Relaxed structures from a DFT study of P at the Σ9 (221)[1-10] symmetric tilt grain boundary in fcc Rh

They can include metastable forms and reference structures, such as a clean host or a free molecule. Learned potentials proposed many of the starting structures, and made any amorphous part.

A periodic cell (PRh152), relaxed in r2SCAN with the first 24 atoms held:
153
Lattice="5.3749 8.0623 0 -5.3749 8.0623 0 0 0 24.6096" pbc="T T T"
Rh 0.672 2.05 0.546
Rh -2.016 10.112 0.546
Rh 0.672 10.112 0.546
Rh 3.359 10.112 0.546
Rh -0.672 4.211 1.101
Rh 2.016 4.21 1.101
Rh -0.672 12.273 1.101
Rh 2.016 12.273 1.101
Rh -2.016 6.545 1.684
Rh 0.672 6.545 1.684
Rh 3.359 6.545 1.684
Rh 0.672 14.607 1.684
Rh -0.672 2.514 22.925
Rh -3.359 10.576 22.925
Rh -0.672 10.576 22.925
Rh 2.016 10.576 22.925
Rh -4.703 8.241 23.508
Rh -2.016 8.241 23.508
Rh 0.672 8.241 23.508
Rh 3.359 8.241 23.508
Rh -3.359 6.081 24.064
Rh -0.672 6.081 24.064
Rh 2.016 6.081 24.064
Rh -0.672 14.143 24.064
Rh -3.36 8.726 2.344
Rh -0.671 8.727 2.352
Rh 2.014 8.728 2.359
Rh 4.7 8.727 2.352
Rh 0.671 2.917 2.998
Rh -2.015 10.979 2.998
Rh 0.672 10.979 3.004
Rh 3.358 10.979 3.004
Rh -3.36 5.16 3.598
Rh -0.674 5.162 3.596
Rh 2.015 5.164 3.595
Rh -0.671 13.224 3.596
Rh -4.705 7.38 4.223
Rh -2.016 7.38 4.224
Rh 0.67 7.386 4.233
Rh 3.358 7.385 4.233
Rh -0.674 1.561 4.882
Rh -3.36 9.609 4.85
Rh -0.672 9.624 4.882
Rh 2.015 9.625 4.891
Rh -2.016 3.82 5.504
Rh 0.672 3.818 5.49
Rh -2.015 11.881 5.49
Rh 0.673 11.882 5.504
Rh -3.36 6.037 6.132
Rh -0.674 6.039 6.131
Rh 2.015 6.042 6.127
Rh -0.671 14.101 6.13
Rh -4.701 8.258 6.746
Rh -2.019 8.258 6.745
Rh 0.67 8.263 6.764
Rh 3.359 8.263 6.764
Rh -3.36 10.49 7.313
Rh -0.673 2.454 7.376
Rh -0.671 10.516 7.376
Rh 2.015 10.52 7.385
Rh -2.017 4.696 8.041
Rh 0.666 4.692 8.004
Rh -2.009 12.754 8.004
Rh 0.673 12.759 8.04
Rh -3.359 6.91 8.67
Rh -0.683 6.921 8.651
Rh 2.016 6.927 8.655
Rh -0.661 14.983 8.651
Rh 0.666 1.086 9.247
Rh -2.011 9.147 9.247
Rh 0.666 9.167 9.273
Rh 3.364 9.168 9.273
Rh 2.017 3.296 9.797
Rh -0.699 3.346 9.906
Rh -0.645 11.409 9.906
Rh 2.015 11.422 9.933
Rh -2.013 5.537 10.625
Rh 0.651 5.585 10.574
Rh 3.379 5.583 10.576
Rh 0.669 13.599 10.624
Rh -3.36 7.859 11.164
Rh -0.666 7.859 11.163
Rh 2.015 7.924 11.159
Rh 4.696 7.859 11.162
Rh 0.659 1.945 11.76
P 2.011 4.106 11.836
Rh -2.006 10.008 11.759
Rh 0.663 10.046 11.759
Rh 3.365 10.046 11.759
Rh -3.362 6.033 12.861
Rh -0.695 6.045 12.88
Rh 2.014 6.166 12.89
Rh -0.653 14.107 12.88
Rh -2.029 3.868 13.413
Rh 0.682 11.931 13.412
Rh 0.591 3.82 13.538
Rh -1.939 11.883 13.536
Rh -0.677 1.517 14.006
Rh -3.364 9.582 14.027
Rh -0.675 9.579 14.006
Rh 2.012 9.585 13.997
Rh -4.702 7.404 14.697
Rh -2.019 7.405 14.697
Rh 0.658 7.402 14.715
Rh 3.37 7.402 14.715
Rh -3.36 5.156 15.34
Rh -0.681 5.168 15.36
Rh 2.014 5.165 15.392
Rh -0.666 13.23 15.36
Rh 0.671 10.967 15.93
Rh 3.357 10.967 15.93
Rh 0.674 2.896 15.985
Rh -2.021 10.958 15.985
Rh -3.36 8.738 16.582
Rh -0.675 8.745 16.581
Rh 2.015 8.749 16.573
Rh 4.704 8.745 16.581
Rh -2.023 6.506 17.242
Rh 0.666 6.505 17.241
Rh 3.363 6.504 17.241
Rh 0.678 14.568 17.242
Rh 2.013 12.303 17.839
Rh -0.679 4.24 17.851
Rh 2.013 4.238 17.865
Rh -0.67 12.302 17.851
Rh 0.669 2.018 18.495
Rh -2.015 10.08 18.496
Rh 0.671 10.084 18.474
Rh 3.357 10.084 18.473
Rh -3.359 7.866 19.119
Rh -0.672 7.866 19.113
Rh 2.016 7.865 19.107
Rh 4.703 7.865 19.113
Rh -2.019 5.602 19.724
Rh 0.669 5.603 19.726
Rh 3.359 5.603 19.726
Rh 0.671 13.664 19.724
Rh -0.676 3.364 20.381
Rh 2.013 3.364 20.386
Rh -0.672 11.426 20.381
Rh 2.014 11.426 20.377
Rh 0.669 1.138 21.017
Rh -2.015 9.2 21.016
Rh 0.672 9.201 21.008
Rh 3.357 9.201 21.008
Rh -3.361 6.952 21.61
Rh -0.674 6.952 21.607
Rh 2.014 6.952 21.604
Rh -0.673 15.015 21.607
Rh -2.018 4.701 22.255
Rh 0.67 4.702 22.258
Rh -2.017 12.764 22.258
Rh 0.671 12.763 22.256

A periodic cell (PRh151), relaxed in r2SCAN with the first 24 atoms held:
152
Lattice="5.3749 8.0623 0 -5.3749 8.0623 0 0 0 24.6096" pbc="T T T"
Rh 0.672 2.05 0.546
Rh -2.016 10.112 0.546
Rh 0.672 10.112 0.546
Rh 3.359 10.112 0.546
Rh -0.672 4.211 1.101
Rh 2.016 4.21 1.101
Rh -0.672 12.273 1.101
Rh 2.016 12.273 1.101
Rh -2.016 6.545 1.684
Rh 0.672 6.545 1.684
Rh 3.359 6.545 1.684
Rh 0.672 14.607 1.684
Rh -0.672 2.514 22.925
Rh -3.359 10.576 22.925
Rh -0.672 10.576 22.925
Rh 2.016 10.576 22.925
Rh -4.703 8.241 23.508
Rh -2.016 8.241 23.508
Rh 0.672 8.241 23.508
Rh 3.359 8.241 23.508
Rh -3.359 6.081 24.064
Rh -0.672 6.081 24.064
Rh 2.016 6.081 24.064
Rh -0.672 14.143 24.064
Rh -3.361 8.737 2.378
Rh -0.672 8.737 2.377
Rh 2.014 8.735 2.369
Rh 4.702 8.735 2.369
Rh 0.672 2.927 3.017
Rh -2.016 10.99 3.02
Rh 0.671 10.99 3.017
Rh 3.359 10.99 3.017
Rh -3.36 5.178 3.617
Rh -0.672 5.178 3.617
Rh 2.017 5.173 3.616
Rh -0.675 13.236 3.616
Rh 3.358 7.401 4.249
Rh -4.707 7.399 4.255
Rh -2.017 7.4 4.266
Rh 0.672 7.399 4.256
Rh -0.672 1.583 4.909
Rh -3.359 9.646 4.917
Rh -0.674 9.646 4.917
Rh 2.013 9.646 4.909
Rh -2.015 3.843 5.53
Rh 0.674 3.841 5.529
Rh -2.015 11.9 5.54
Rh 0.67 11.905 5.53
Rh -3.367 6.064 6.169
Rh -0.665 6.063 6.168
Rh 2.018 6.062 6.162
Rh -0.675 14.125 6.163
Rh -4.702 8.291 6.797
Rh -2.016 8.287 6.803
Rh 0.669 8.291 6.797
Rh 3.358 8.289 6.788
Rh -0.67 2.489 7.411
Rh -3.356 10.548 7.435
Rh -0.675 10.549 7.435
Rh 2.015 10.552 7.412
Rh -2.015 4.746 8.064
Rh 0.678 4.724 8.075
Rh -2.015 12.778 8.087
Rh 0.667 12.788 8.076
Rh -3.36 6.969 8.723
Rh -0.671 6.967 8.72
Rh 2.014 6.955 8.698
Rh -0.67 15.017 8.699
Rh 0.663 1.147 9.306
Rh -2.016 9.219 9.347
Rh 0.682 9.209 9.303
Rh 3.36 9.198 9.303
Rh -0.682 3.416 9.936
Rh 2.024 11.477 9.938
Rh 2.025 3.38 10.061
Rh -0.685 11.441 10.066
Rh -2.016 5.618 10.617
Rh 0.674 5.596 10.614
Rh 3.357 5.604 10.615
Rh 0.667 13.66 10.615
Rh 2.022 7.896 11.221
Rh 4.701 7.896 11.224
Rh -3.369 7.991 11.306
Rh -0.654 7.974 11.292
Rh 0.577 2.038 11.748
P -1.997 9.865 11.728
Rh 0.763 10.095 11.746
Rh 3.358 10.078 11.758
Rh -3.365 5.985 12.842
Rh -0.674 5.984 12.844
Rh 2.021 5.986 12.846
Rh -0.686 14.048 12.847
Rh -2.02 11.762 12.974
Rh -2.019 3.844 13.43
Rh 0.659 3.845 13.436
Rh 0.677 11.908 13.434
Rh -0.69 9.518 13.849
Rh -3.355 9.522 13.855
Rh -0.677 1.486 13.987
Rh 2.011 9.549 13.987
Rh -4.71 7.37 14.658
Rh -2.019 7.364 14.666
Rh 0.673 7.37 14.658
Rh 3.356 7.369 14.666
Rh -3.365 5.128 15.319
Rh -0.671 5.129 15.321
Rh 2.033 5.113 15.296
Rh -0.691 13.178 15.298
Rh -2.018 10.934 15.816
Rh 0.679 2.873 15.9
Rh 0.659 10.936 15.899
Rh 3.357 10.938 15.917
Rh -3.358 8.721 16.52
Rh -0.678 8.721 16.521
Rh 2.008 8.718 16.545
Rh 4.706 8.718 16.545
Rh -2.017 6.483 17.2
Rh 0.676 6.476 17.197
Rh 3.357 6.475 17.198
Rh 0.664 14.539 17.197
Rh -0.672 4.218 17.816
Rh 2.019 4.212 17.798
Rh -0.682 12.275 17.798
Rh 2.008 12.28 17.815
Rh 0.674 2.002 18.445
Rh -2.018 10.065 18.424
Rh 0.665 10.064 18.445
Rh 3.357 10.063 18.453
Rh -3.365 7.845 19.07
Rh -0.669 7.844 19.071
Rh 2.015 7.848 19.089
Rh 4.701 7.848 19.089
Rh -2.018 5.583 19.691
Rh 0.674 5.585 19.696
Rh 3.357 5.585 19.693
Rh 0.664 13.647 19.696
Rh -0.673 3.349 20.36
Rh 2.014 3.349 20.354
Rh -0.676 11.411 20.354
Rh 2.01 11.411 20.359
Rh 0.672 1.127 20.994
Rh -2.017 9.191 20.978
Rh 0.668 9.189 20.994
Rh 3.357 9.19 20.995
Rh -3.361 6.944 21.584
Rh -0.674 6.944 21.584
Rh 2.013 6.943 21.593
Rh -0.673 15.006 21.593
Rh -2.017 4.697 22.237
Rh 0.671 4.696 22.239
Rh -2.017 12.757 22.239
Rh 0.669 12.758 22.239

A periodic cell (PRh152), relaxed in r2SCAN with the first 24 atoms held:
153
Lattice="5.3749 8.0623 0 -5.3749 8.0623 0 0 0 24.6096" pbc="T T T"
Rh 0.672 2.05 0.546
Rh -2.016 10.112 0.546
Rh 0.672 10.112 0.546
Rh 3.359 10.112 0.546
Rh -0.672 4.211 1.101
Rh 2.016 4.21 1.101
Rh -0.672 12.273 1.101
Rh 2.016 12.273 1.101
Rh -2.016 6.545 1.684
Rh 0.672 6.545 1.684
Rh 3.359 6.545 1.684
Rh 0.672 14.607 1.684
Rh -0.672 2.514 22.925
Rh -3.359 10.576 22.925
Rh -0.672 10.576 22.925
Rh 2.016 10.576 22.925
Rh -4.703 8.241 23.508
Rh -2.016 8.241 23.508
Rh 0.672 8.241 23.508
Rh 3.359 8.241 23.508
Rh -3.359 6.081 24.064
Rh -0.672 6.081 24.064
Rh 2.016 6.081 24.064
Rh -0.672 14.143 24.064
Rh -3.36 8.732 2.349
Rh 4.702 8.732 2.349
Rh -0.672 8.732 2.354
Rh 2.014 8.732 2.355
Rh 0.671 2.927 2.998
Rh -2.015 10.987 2.999
Rh 0.671 10.985 3.003
Rh 3.359 10.987 2.999
Rh -3.361 5.167 3.597
Rh -0.673 5.171 3.598
Rh 2.017 5.171 3.598
Rh -0.671 13.229 3.597
Rh -4.704 7.39 4.227
Rh -2.019 7.393 4.226
Rh 0.671 7.396 4.23
Rh 3.36 7.393 4.226
Rh -0.67 1.571 4.864
Rh -3.362 9.634 4.862
Rh -0.674 9.638 4.885
Rh 2.016 9.638 4.885
Rh -2.017 3.83 5.5
Rh 0.672 3.832 5.495
Rh -2.013 11.892 5.5
Rh 0.672 11.891 5.504
Rh -3.362 6.046 6.133
Rh -0.677 6.061 6.121
Rh 2.021 6.061 6.121
Rh -0.67 14.109 6.133
Rh -2.029 8.289 6.742
Rh 3.371 8.289 6.743
Rh -4.703 8.27 6.754
Rh 0.671 8.287 6.758
Rh -0.66 2.46 7.357
Rh -3.37 10.521 7.356
Rh -0.672 10.529 7.385
Rh 2.016 10.53 7.385
Rh -2.015 4.713 8.03
Rh 0.672 4.726 7.99
Rh -2.014 12.775 8.027
Rh 0.673 12.766 8.038
Rh -0.704 6.968 8.617
Rh 2.049 6.967 8.618
Rh -3.362 6.928 8.656
Rh -0.668 14.99 8.656
Rh 0.671 1.088 9.26
Rh -2.022 9.18 9.273
Rh 0.672 9.182 9.285
Rh 3.367 9.183 9.272
Rh -0.741 3.348 9.872
Rh 2.089 3.347 9.866
Rh -0.661 11.433 9.934
Rh 2.006 11.433 9.934
Rh 0.67 5.843 10.48
Rh -2.035 5.576 10.592
Rh 3.377 5.574 10.591
Rh 0.672 13.606 10.616
Rh -3.336 7.834 11.147
Rh 4.678 7.834 11.146
Rh -0.688 7.931 11.223
Rh 2.032 7.93 11.221
P 0.682 3.962 11.487
Rh -2.03 10.04 11.776
Rh 3.37 10.04 11.777
Rh 0.671 10.079 11.758
Rh 0.67 1.781 11.895
Rh -3.362 5.999 12.857
Rh -0.684 6.013 12.861
Rh 2.02 6.012 12.859
Rh -0.678 14.061 12.857
Rh 0.669 11.912 13.432
Rh -2.038 3.834 13.459
Rh -1.999 11.896 13.458
Rh 0.667 3.802 13.626
Rh -0.671 9.562 13.998
Rh 2.005 9.562 14
Rh -0.703 1.498 14.07
Rh -3.34 9.56 14.07
Rh -4.706 7.374 14.691
Rh -2.014 7.37 14.687
Rh 0.669 7.372 14.688
Rh 3.351 7.369 14.688
Rh -3.366 5.138 15.348
Rh -0.67 13.2 15.349
Rh -0.688 5.147 15.377
Rh 2.027 5.146 15.376
Rh 0.669 10.948 15.937
Rh 0.669 2.851 16.028
Rh -2.015 10.947 15.952
Rh 3.353 10.949 15.952
Rh -3.355 8.709 16.585
Rh -0.67 8.722 16.569
Rh 2.01 8.722 16.569
Rh 4.695 8.709 16.584
Rh -2.02 6.487 17.243
Rh 0.67 6.485 17.236
Rh 3.36 6.486 17.242
Rh 0.67 14.546 17.237
Rh -0.674 12.287 17.848
Rh 2.01 12.287 17.847
Rh -0.678 4.221 17.86
Rh 2.014 4.221 17.86
Rh 0.669 1.993 18.518
Rh -2.016 10.066 18.48
Rh 0.67 10.067 18.472
Rh 3.355 10.066 18.479
Rh -3.36 7.848 19.119
Rh 4.702 7.847 19.119
Rh -0.672 7.852 19.108
Rh 2.014 7.851 19.108
Rh -2.02 5.592 19.726
Rh 0.669 5.59 19.724
Rh 3.358 5.591 19.726
Rh 0.669 13.654 19.726
Rh -0.677 3.353 20.386
Rh 2.015 3.353 20.386
Rh -0.674 11.415 20.377
Rh 2.012 11.416 20.377
Rh 0.67 1.127 21.02
Rh -2.015 9.191 21.012
Rh 0.671 9.192 21.007
Rh 3.355 9.192 21.012
Rh -3.361 6.945 21.612
Rh -0.673 6.946 21.605
Rh 2.014 6.946 21.605
Rh -0.674 15.007 21.611
Rh -2.018 4.697 22.256
Rh 0.67 4.698 22.257
Rh -2.017 12.759 22.256
Rh 0.67 12.758 22.256

A periodic cell (PRh151), relaxed in r2SCAN with the first 24 atoms held:
152
Lattice="5.3749 8.0623 0 -5.3749 8.0623 0 0 0 24.6096" pbc="T T T"
Rh 0.672 2.05 0.546
Rh -2.016 10.112 0.546
Rh 0.672 10.112 0.546
Rh 3.359 10.112 0.546
Rh -0.672 4.211 1.101
Rh 2.016 4.21 1.101
Rh -0.672 12.273 1.101
Rh 2.016 12.273 1.101
Rh -2.016 6.545 1.684
Rh 0.672 6.545 1.684
Rh 3.359 6.545 1.684
Rh 0.672 14.607 1.684
Rh -0.672 2.514 22.925
Rh -3.359 10.576 22.925
Rh -0.672 10.576 22.925
Rh 2.016 10.576 22.925
Rh -4.703 8.241 23.508
Rh -2.016 8.241 23.508
Rh 0.672 8.241 23.508
Rh 3.359 8.241 23.508
Rh -3.359 6.081 24.064
Rh -0.672 6.081 24.064
Rh 2.016 6.081 24.064
Rh -0.672 14.143 24.064
Rh -3.361 8.72 2.365
Rh -0.672 8.72 2.365
Rh 2.015 8.72 2.365
Rh 4.702 8.719 2.368
Rh 0.67 2.905 3.014
Rh -2.018 10.965 3.015
Rh 0.672 10.965 3.016
Rh 3.359 10.967 3.014
Rh -0.672 5.15 3.609
Rh -3.359 5.151 3.606
Rh 2.015 5.151 3.606
Rh -0.672 13.212 3.616
Rh -4.704 7.369 4.25
Rh -2.018 7.369 4.248
Rh 0.671 7.369 4.248
Rh 3.358 7.369 4.25
Rh -0.673 1.538 4.91
Rh -3.363 9.601 4.905
Rh -0.673 9.602 4.907
Rh 2.016 9.601 4.905
Rh -2.016 3.801 5.516
Rh 0.673 3.801 5.517
Rh -2.016 11.863 5.517
Rh 0.672 11.863 5.517
Rh -3.365 6.017 6.155
Rh -0.672 6.018 6.154
Rh 2.02 6.017 6.155
Rh -0.672 14.077 6.162
Rh -4.71 8.227 6.803
Rh -2.021 8.233 6.79
Rh 0.675 8.233 6.79
Rh 3.364 8.227 6.803
Rh -0.671 2.432 7.392
Rh -3.355 10.497 7.392
Rh -0.671 10.495 7.398
Rh 2.013 10.496 7.391
Rh -2.014 4.662 8.059
Rh 0.672 4.662 8.061
Rh -2.014 12.73 8.062
Rh 0.672 12.729 8.063
Rh -3.358 6.868 8.7
Rh -0.672 6.88 8.701
Rh 2.013 6.867 8.701
Rh -0.672 14.924 8.824
Rh 0.67 1.069 9.287
Rh -2.015 9.135 9.283
Rh 0.674 9.134 9.283
Rh 3.363 9.13 9.288
Rh -0.671 3.318 9.94
Rh 2.016 3.306 9.936
Rh -0.672 11.368 9.935
Rh 2.015 11.368 9.934
Rh 3.327 5.434 10.668
Rh -2.011 5.477 10.651
Rh 0.665 5.477 10.65
Rh 0.704 13.496 10.669
P 4.703 8.145 11.063
Rh -3.344 7.825 11.166
Rh 2.003 7.825 11.168
Rh -0.671 7.859 11.188
Rh 0.665 1.919 11.778
Rh -2.026 9.999 11.766
Rh 0.68 10 11.766
Rh 3.364 9.984 11.779
Rh -0.674 14.525 12.62
Rh -0.674 6.044 12.867
Rh -3.351 6.066 12.873
Rh 2.002 6.064 12.873
Rh -2.006 12.005 13.313
Rh 0.659 12.005 13.313
Rh -2.018 3.89 13.386
Rh 0.67 3.889 13.386
Rh -0.676 1.599 14.045
Rh -3.356 9.659 14.009
Rh -0.675 9.661 13.991
Rh 2.005 9.659 14.01
Rh -2.012 7.449 14.671
Rh 0.665 7.447 14.672
Rh -4.692 7.464 14.669
Rh 3.345 7.463 14.669
Rh -0.674 13.275 15.226
Rh -3.376 5.183 15.303
Rh -0.673 5.186 15.322
Rh 2.03 5.182 15.303
Rh 0.677 2.95 15.923
Rh -2.009 11.023 15.896
Rh 0.663 11.023 15.896
Rh 3.352 11.012 15.923
Rh -0.672 8.787 16.542
Rh -3.349 8.785 16.555
Rh 2.004 8.784 16.555
Rh 4.702 8.78 16.556
Rh -2.018 6.526 17.2
Rh 0.672 6.526 17.2
Rh 3.36 6.537 17.191
Rh 0.669 14.6 17.191
Rh -0.675 4.269 17.829
Rh 2.017 4.271 17.82
Rh -0.674 12.347 17.798
Rh 2.009 12.334 17.819
Rh 0.673 2.048 18.46
Rh -2.015 10.114 18.452
Rh 0.668 10.115 18.452
Rh 3.355 10.111 18.459
Rh -3.358 7.887 19.088
Rh -0.672 7.887 19.084
Rh 2.014 7.887 19.087
Rh 4.703 7.886 19.084
Rh -2.018 5.625 19.703
Rh 0.671 5.624 19.703
Rh 3.359 5.629 19.698
Rh 0.669 13.691 19.698
Rh -0.673 11.45 20.349
Rh -0.674 3.381 20.366
Rh 2.015 3.383 20.364
Rh 2.013 11.446 20.363
Rh 0.67 1.152 20.997
Rh -2.016 9.216 20.991
Rh 0.67 9.216 20.991
Rh 3.358 9.215 20.997
Rh -3.36 6.964 21.594
Rh -0.673 6.965 21.594
Rh 2.014 6.964 21.594
Rh -0.673 15.027 21.596
Rh -2.018 4.709 22.245
Rh 0.671 4.709 22.245
Rh -2.017 12.773 22.243
Rh 0.67 12.772 22.242

A periodic cell (PRh151), relaxed in r2SCAN with the first 24 atoms held:
152
Lattice="5.3749 8.0623 0 -5.3749 8.0623 0 0 0 24.6096" pbc="T T T"
Rh 0.672 2.05 0.546
Rh -2.016 10.112 0.546
Rh 0.672 10.112 0.546
Rh 3.359 10.112 0.546
Rh -0.672 4.211 1.101
Rh 2.016 4.21 1.101
Rh -0.672 12.273 1.101
Rh 2.016 12.273 1.101
Rh -2.016 6.545 1.684
Rh 0.672 6.545 1.684
Rh 3.359 6.545 1.684
Rh 0.672 14.607 1.684
Rh -0.672 2.514 22.925
Rh -3.359 10.576 22.925
Rh -0.672 10.576 22.925
Rh 2.016 10.576 22.925
Rh -4.703 8.241 23.508
Rh -2.016 8.241 23.508
Rh 0.672 8.241 23.508
Rh 3.359 8.241 23.508
Rh -3.359 6.081 24.064
Rh -0.672 6.081 24.064
Rh 2.016 6.081 24.064
Rh -0.672 14.143 24.064
Rh -3.36 8.734 2.364
Rh -0.673 8.735 2.363
Rh 2.016 8.731 2.362
Rh 4.7 8.731 2.362
Rh 0.671 2.922 3.01
Rh -2.016 10.987 3.023
Rh 0.672 10.985 3.01
Rh 3.358 10.987 3.009
Rh -3.36 5.169 3.606
Rh -0.672 5.169 3.606
Rh 2.015 5.171 3.604
Rh -0.672 13.233 3.604
Rh -4.704 7.394 4.238
Rh -2.017 7.392 4.24
Rh 0.671 7.394 4.239
Rh 3.358 7.394 4.249
Rh -0.675 1.574 4.898
Rh -3.366 9.63 4.897
Rh -0.667 9.63 4.897
Rh 2.016 9.637 4.898
Rh -2.015 3.833 5.516
Rh 0.671 3.834 5.517
Rh -2.015 11.899 5.512
Rh 0.673 11.898 5.516
Rh -3.358 6.058 6.146
Rh -0.673 6.057 6.146
Rh 2.014 6.061 6.147
Rh -0.671 14.123 6.147
Rh -4.703 8.284 6.776
Rh -2.016 8.283 6.777
Rh 0.669 8.285 6.776
Rh 3.358 8.274 6.785
Rh -0.668 2.472 7.399
Rh -3.352 10.538 7.395
Rh -0.679 10.538 7.395
Rh 2.012 10.536 7.399
Rh 0.678 4.726 8.048
Rh -2.016 12.805 8.033
Rh 0.666 12.789 8.047
Rh -2.014 4.718 8.051
Rh 2.028 6.932 8.712
Rh -3.36 6.952 8.682
Rh -0.671 6.952 8.683
Rh -0.685 14.995 8.712
Rh 0.674 1.123 9.291
Rh -2.017 9.187 9.277
Rh 0.668 9.185 9.292
Rh 3.357 9.172 9.283
Rh -0.675 3.375 9.93
Rh 1.996 3.437 9.948
Rh 2.018 11.438 9.931
Rh -0.652 11.498 9.946
Rh -2.016 5.571 10.613
Rh 0.637 5.592 10.577
Rh 0.708 13.653 10.577
Rh -3.364 7.9 11.205
Rh -0.669 7.9 11.206
Rh 2.019 7.905 11.193
Rh 4.698 7.902 11.188
P -2.015 12.632 11.392
Rh 0.65 1.979 11.764
Rh -2.017 10.044 11.764
Rh 0.69 10.042 11.765
Rh 3.359 10.062 11.757
Rh -3.375 5.999 12.845
Rh -0.662 5.998 12.845
Rh 2.03 5.978 12.764
Rh -0.691 14.041 12.762
Rh 0.648 3.827 13.436
Rh -2.018 3.853 13.413
Rh 0.692 11.891 13.435
Rh -2.018 11.855 13.528
Rh -0.676 1.498 13.991
Rh -3.361 9.554 13.99
Rh -0.679 9.555 13.991
Rh 2.013 9.56 13.989
Rh 3.357 7.367 14.64
Rh -4.706 7.374 14.668
Rh -2.017 7.371 14.671
Rh 0.67 7.374 14.667
Rh -3.362 5.137 15.326
Rh -0.672 5.136 15.325
Rh 2.009 5.136 15.328
Rh -0.668 13.197 15.328
Rh 0.671 2.88 15.925
Rh 0.669 10.941 15.925
Rh 3.357 10.943 15.918
Rh -2.017 10.919 15.98
Rh 2.018 8.716 16.545
Rh 4.699 8.716 16.545
Rh -3.363 8.713 16.558
Rh -0.67 8.713 16.557
Rh -2.017 6.483 17.218
Rh 0.671 6.484 17.214
Rh 3.358 6.483 17.202
Rh 0.67 14.546 17.214
Rh -0.675 4.222 17.827
Rh 2.012 4.222 17.831
Rh -0.674 12.284 17.83
Rh 2.013 12.284 17.827
Rh 0.668 2.002 18.46
Rh -2.017 10.054 18.48
Rh 0.672 10.064 18.46
Rh 3.358 10.065 18.457
Rh -3.362 7.846 19.101
Rh -0.671 7.847 19.101
Rh 2.016 7.849 19.091
Rh 4.702 7.848 19.091
Rh -2.018 5.588 19.709
Rh 0.67 5.59 19.708
Rh 3.357 5.59 19.705
Rh 0.669 13.653 19.709
Rh -0.674 3.352 20.367
Rh 2.011 3.351 20.368
Rh -0.672 11.413 20.368
Rh 2.013 11.414 20.367
Rh 0.668 1.129 21.002
Rh -2.017 9.191 21.004
Rh 0.673 9.191 21.003
Rh 3.358 9.19 20.997
Rh -3.36 6.945 21.601
Rh -0.674 6.945 21.601
Rh 2.014 6.945 21.596
Rh -0.673 15.007 21.597
Rh -2.017 4.696 22.247
Rh 0.67 4.697 22.246
Rh -2.017 12.76 22.245
Rh 0.671 12.759 22.246
